Relaxed structures: I4/mmm In(001) on Fm-3m HgPo(100)

9 cells of In(001) on 5 of HgPo(100), with [010] along [01-3]; the film is strained by −0.8% and −0.8% in the plane and +2.2% along its normal. The learned potential PET-MAD placed the film on the substrate, for up to three pairs of terminations. DFT then relaxed up to 6 Å on each side of the interface, with the rest of the substrate held and the rest of the film rigid, and the same atoms of each slab alone.

The strained slab of I4/mmm In(001) alone (In45), relaxed in r2SCAN+rVV10:
45
Lattice="4.3998 8.7996 0 -8.7996 4.3998 0 0 0 23.04" pbc="T T F"
In 0.536 2.291 6.501
In -2.397 3.758 6.501
In -5.331 5.224 6.501
In 2.003 5.224 6.501
In -0.931 6.691 6.501
In -3.864 8.158 6.501
In 3.469 8.158 6.501
In 0.536 9.624 6.501
In -2.397 11.091 6.501
In -1.663 1.558 9.041
In -4.596 3.025 9.041
In -7.529 4.491 9.041
In -0.196 4.491 9.041
In -3.129 5.958 9.041
In -6.063 7.424 9.041
In 1.27 7.424 9.041
In -1.663 8.891 9.041
In -4.596 10.357 9.041
In 0.539 2.292 11.52
In -2.394 3.758 11.52
In -5.327 5.225 11.52
In 2.006 5.225 11.52
In -0.927 6.691 11.52
In -3.86 8.158 11.52
In 3.473 8.158 11.52
In 0.539 9.625 11.52
In -2.394 11.091 11.52
In -1.663 1.552 13.891
In -4.596 3.018 13.891
In -7.529 4.485 13.891
In -0.196 4.485 13.891
In -3.13 5.951 13.891
In -6.063 7.418 13.891
In 1.27 7.418 13.891
In -1.663 8.884 13.891
In -4.596 10.351 13.891
In 0.537 2.288 16.278
In -2.396 3.754 16.278
In -5.329 5.221 16.278
In 2.004 5.221 16.278
In -0.929 6.687 16.278
In -3.863 8.154 16.278
In 3.47 8.154 16.278
In 0.537 9.62 16.278
In -2.396 11.087 16.278
